Relaxed structures: Fm-3m Ag(111) on P2/c Lu2WO6(100)

8 cells of Ag(111) on 1 of Lu2WO6(100), with [1-21] along [010]; the film is strained by +4.2% and −3.8% in the plane and +0.1% along its normal. The learned potential PET-MAD placed the film on the substrate, for up to three pairs of terminations. DFT then relaxed up to 6 Å on each side of the interface, with the rest of the substrate held and the rest of the film rigid, and the same atoms of each slab alone.

The interface (Ag40Lu24O72W12), relaxed in r2SCAN+rVV10:
148
Lattice="5.2086 0 0 0 11.1055 0 0 0 48" pbc="T T F"
O 4.827 1.663 7.304
O 0.632 6.899 7.271
Lu 1.063 3.224 7.887
O 3.104 10.812 8.097
O 2.074 5.017 8.32
W 4.008 1.035 8.805
O 2.671 2.423 8.866
W 1.251 6.793 8.86
O 2.709 7.952 8.95
O 5.172 2.927 9.574
O 0.294 8.325 9.602
Lu 1.792 9.831 9.63
O 0.232 0.312 9.707
Lu 3.547 4.454 9.813
O 5.096 5.864 9.849
O 2.907 0.546 10.585
O 2.461 6.074 10.721
Lu 4.005 7.578 11.001
Lu 1.265 1.981 11.137
O 2.772 3.5 11.549
O 2.453 9.113 11.528
O 0.137 3.743 12.181
O 5.092 9.329 12.156
Lu 1.642 5.328 12.54
Lu 3.568 10.828 12.55
O 5.039 1.336 12.601
O 0.17 6.928 12.613
W 3.932 3.013 13.126
W 1.277 8.565 13.126
O 2.504 1.693 13.199
O 2.705 7.246 13.199
O 3.386 4.669 13.774
O 1.823 10.222 13.774
O 0.727 5.125 14.61
O 4.481 10.677 14.61
Lu 0.957 1.065 14.717
Lu 4.252 6.618 14.717
O 4.481 2.559 14.825
O 0.727 8.112 14.825
O 1.823 3.015 15.661
O 3.386 8.568 15.661
O 2.504 0.438 16.235
O 2.705 5.991 16.235
W 1.277 4.671 16.309
W 3.932 10.224 16.309
O 5.023 0.779 16.803
O 0.185 6.331 16.803
Lu 3.568 2.396 16.862
Lu 1.641 7.948 16.862
O 5.043 3.934 17.25
O 0.165 9.486 17.25
O 2.411 4.149 17.888
O 2.797 9.702 17.888
Lu 1.242 0.105 18.319
Lu 3.966 5.658 18.319
O 2.797 1.613 18.749
O 2.411 7.166 18.749
O 0.165 1.829 19.387
O 5.043 7.382 19.387
Lu 1.641 3.367 19.776
O 0.185 4.984 19.834
Lu 3.568 8.92 19.776
O 5.023 10.537 19.834
W 3.932 1.091 20.329
W 1.277 6.644 20.329
O 2.705 5.325 20.402
O 2.504 10.878 20.402
O 3.386 2.748 20.977
O 1.823 8.301 20.977
O 0.727 3.204 21.812
O 4.481 8.757 21.812
Lu 4.252 4.697 21.92
Lu 0.957 10.25 21.92
O 4.481 0.638 22.027
O 0.727 6.191 22.027
O 1.823 1.094 22.863
O 3.386 6.647 22.863
O 2.696 4.077 23.438
O 2.515 9.621 23.42
W 1.279 2.742 23.494
W 3.922 8.306 23.502
O 0.161 4.417 23.998
O 5.037 9.966 24.012
Lu 3.567 0.441 24.084
Lu 1.628 6.035 24.062
O 5.074 2.005 24.461
O 0.124 7.555 24.462
O 2.45 2.245 25.076
O 2.725 7.756 25.069
Lu 3.957 3.775 25.48
Lu 1.186 9.287 25.616
O 2.752 10.793 25.917
O 2.332 5.219 25.97
O 4.992 5.485 26.706
Lu 1.636 1.356 26.813
O 0.133 10.985 26.802
Lu 3.42 7.004 26.919
O 4.853 8.563 26.949
O 0.044 2.886 27.055
O 2.438 8.893 27.582
O 2.494 3.334 27.727
W 1.184 4.741 27.681
W 3.873 10.081 27.664
O 3.17 0.761 28.232
O 2.112 6.07 28.433
Lu 4.093 2.593 28.802
O 0.22 4.348 29.17
O 4.37 9.818 29.336
Ag 2.722 1.04 31.311
Ag 2.677 6.558 31.268
Ag 0.102 7.957 31.297
Ag 2.686 9.338 31.293
Ag 0.151 10.77 31.268
Ag 2.725 3.773 31.423
Ag 0.068 5.193 31.367
Ag 0.152 2.377 31.476
Ag 4.326 6.584 33.64
Ag 1.734 7.966 33.637
Ag 4.34 9.351 33.642
Ag 1.732 10.731 33.63
Ag 4.341 0.991 33.696
Ag 1.774 2.406 33.743
Ag 4.369 3.806 33.723
Ag 1.735 5.193 33.672
Ag 0.788 1.02 36.008
Ag 3.393 2.408 36.008
Ag 0.788 3.796 36.008
Ag 3.393 5.184 36.008
Ag 0.788 6.572 36.008
Ag 3.393 7.961 36.008
Ag 0.788 9.349 36.008
Ag 3.393 10.737 36.008
Ag 2.441 1.017 38.347
Ag 5.045 2.405 38.347
Ag 2.441 3.793 38.347
Ag 5.045 5.182 38.347
Ag 2.441 6.57 38.347
Ag 5.045 7.958 38.347
Ag 2.441 9.346 38.347
Ag 5.045 10.734 38.347
Ag 4.09 1.017 40.703
Ag 1.486 2.405 40.703
Ag 4.09 3.793 40.703
Ag 1.486 5.181 40.703
Ag 4.09 6.57 40.703
Ag 1.486 7.958 40.703
Ag 4.09 9.346 40.703
Ag 1.486 10.734 40.703

The strained slab of Fm-3m Ag(111) alone (Ag40), relaxed in r2SCAN+rVV10:
40
Lattice="5.2086 0 0 0 11.1055 0 0 0 22.4" pbc="T T F"
Ag 2.676 1.034 6.508
Ag 0.074 2.421 6.506
Ag 2.676 3.81 6.506
Ag 0.067 5.198 6.506
Ag 2.67 6.587 6.508
Ag 0.066 7.973 6.509
Ag 2.673 9.363 6.508
Ag 0.068 10.75 6.507
Ag 4.332 1.031 8.861
Ag 1.729 2.419 8.861
Ag 4.332 3.806 8.862
Ag 1.724 5.195 8.861
Ag 4.327 6.582 8.862
Ag 1.724 7.972 8.864
Ag 4.329 9.36 8.862
Ag 1.724 10.749 8.863
Ag 0.766 1.032 11.2
Ag 3.37 2.421 11.2
Ag 0.766 3.809 11.2
Ag 3.37 5.197 11.2
Ag 0.766 6.585 11.2
Ag 3.37 7.973 11.2
Ag 0.766 9.362 11.2
Ag 3.37 10.75 11.2
Ag 2.418 1.03 13.539
Ag 5.023 2.418 13.539
Ag 2.418 3.806 13.539
Ag 5.023 5.194 13.539
Ag 2.418 6.583 13.539
Ag 5.023 7.971 13.539
Ag 2.418 9.359 13.539
Ag 5.023 10.747 13.539
Ag 4.068 1.03 15.894
Ag 1.464 2.418 15.894
Ag 4.068 3.806 15.894
Ag 1.464 5.194 15.894
Ag 4.068 6.582 15.894
Ag 1.464 7.971 15.894
Ag 4.068 9.359 15.894
Ag 1.464 10.747 15.894

The interface (Ag40Lu24O72W12), relaxed in r2SCAN+rVV10:
148
Lattice="5.2086 0 0 0 11.1055 0 0 0 48" pbc="T T F"
O 4.794 1.45 7.299
O 4.37 4.449 7.544
Lu 0.748 3.287 7.662
O 1.747 5.357 8.126
O 2.905 10.811 8.12
W 3.883 1.038 8.782
O 2.578 2.432 8.855
O 2.698 7.945 9.072
W 1.388 6.66 9.3
O 0.241 8.171 9.358
Lu 3.655 4.357 9.452
O 5.128 2.796 9.562
Lu 1.645 9.888 9.634
O 0.024 0.209 9.769
O 5.152 5.829 10.188
O 2.737 0.485 10.617
O 2.481 6.039 10.685
Lu 4.029 7.631 11.024
Lu 1.265 2.019 11.07
O 2.819 3.528 11.504
O 2.414 9.063 11.497
O 5.097 9.324 12.067
O 0.186 3.718 12.216
Lu 3.556 10.86 12.494
O 5.027 1.335 12.566
Lu 1.634 5.259 12.569
O 0.186 6.939 12.608
W 3.932 3.013 13.096
W 1.277 8.565 13.096
O 2.504 1.693 13.17
O 2.705 7.246 13.17
O 3.386 4.669 13.745
O 1.823 10.222 13.745
O 0.727 5.125 14.58
O 4.481 10.677 14.58
Lu 0.957 1.065 14.688
Lu 4.252 6.618 14.688
O 4.481 2.559 14.795
O 0.727 8.112 14.795
O 1.823 3.015 15.631
O 3.386 8.568 15.631
O 2.504 0.438 16.206
O 2.705 5.991 16.206
W 1.277 4.671 16.279
W 3.932 10.224 16.279
O 5.023 0.779 16.773
Lu 3.568 2.396 16.832
O 0.185 6.331 16.773
Lu 1.641 7.948 16.832
O 5.043 3.934 17.22
O 0.165 9.486 17.22
O 2.411 4.149 17.859
O 2.797 9.702 17.859
Lu 1.242 0.105 18.289
Lu 3.966 5.658 18.289
O 2.797 1.613 18.72
O 2.411 7.166 18.72
O 0.165 1.829 19.358
O 5.043 7.382 19.358
Lu 1.641 3.367 19.746
Lu 3.568 8.92 19.746
O 0.185 4.984 19.805
O 5.023 10.537 19.805
W 3.932 1.091 20.299
W 1.277 6.644 20.299
O 2.705 5.325 20.372
O 2.504 10.878 20.372
O 3.386 2.748 20.947
O 1.823 8.301 20.947
O 0.727 3.204 21.783
O 4.481 8.757 21.783
Lu 4.252 4.697 21.89
Lu 0.957 10.25 21.89
O 4.481 0.638 21.998
O 0.727 6.191 21.998
O 1.823 1.094 22.834
O 3.386 6.647 22.834
O 2.694 4.087 23.407
O 2.489 9.61 23.405
W 1.273 2.753 23.491
W 3.912 8.304 23.469
Lu 3.567 0.5 23.988
O 0.175 4.433 23.99
O 5.007 9.946 23.962
Lu 1.636 6.018 24.054
O 4.998 2.045 24.349
O 0.113 7.554 24.479
O 2.394 2.216 25.058
O 2.761 7.789 25.065
Lu 3.942 3.748 25.481
Lu 1.164 9.236 25.524
O 2.448 5.272 25.914
O 2.748 10.801 25.865
O 0.081 11.025 26.408
O 5.137 5.556 26.711
O 0.15 2.998 26.92
Lu 3.537 6.984 26.909
Lu 1.559 1.404 27.067
O 4.942 8.664 27.112
W 3.816 10.201 27.271
O 2.496 8.931 27.499
O 2.662 3.306 27.62
W 1.323 4.712 27.632
O 3.394 0.485 28.354
O 2.285 6.035 28.383
Lu 4.382 2.538 28.854
O 0.77 1.32 28.961
O 0.408 4.328 29.139
Ag 0.797 1.233 31.253
Ag 3.334 5.436 31.344
Ag 0.735 6.831 31.315
Ag 3.362 8.213 31.29
Ag 0.743 9.568 31.279
Ag 3.361 10.981 31.304
Ag 0.774 4.045 31.446
Ag 3.342 2.665 31.544
Ag 2.374 9.594 33.648
Ag 4.992 10.985 33.639
Ag 2.359 1.236 33.7
Ag 5.04 2.636 33.715
Ag 2.387 4.065 33.743
Ag 4.981 5.444 33.688
Ag 2.371 6.829 33.662
Ag 4.978 8.215 33.672
Ag 4.033 1.267 36.018
Ag 1.429 2.655 36.018
Ag 4.033 4.044 36.018
Ag 1.429 5.432 36.018
Ag 4.033 6.82 36.018
Ag 1.429 8.208 36.018
Ag 4.033 9.596 36.018
Ag 1.429 10.985 36.018
Ag 0.477 1.265 38.358
Ag 3.081 2.653 38.358
Ag 0.477 4.041 38.358
Ag 3.081 5.429 38.358
Ag 0.477 6.818 38.358
Ag 3.081 8.206 38.358
Ag 0.477 9.594 38.358
Ag 3.081 10.982 38.358
Ag 2.126 1.265 40.713
Ag 4.731 2.653 40.713
Ag 2.126 4.041 40.713
Ag 4.731 5.429 40.713
Ag 2.126 6.817 40.713
Ag 4.731 8.206 40.713
Ag 2.126 9.594 40.713
Ag 4.731 10.982 40.713
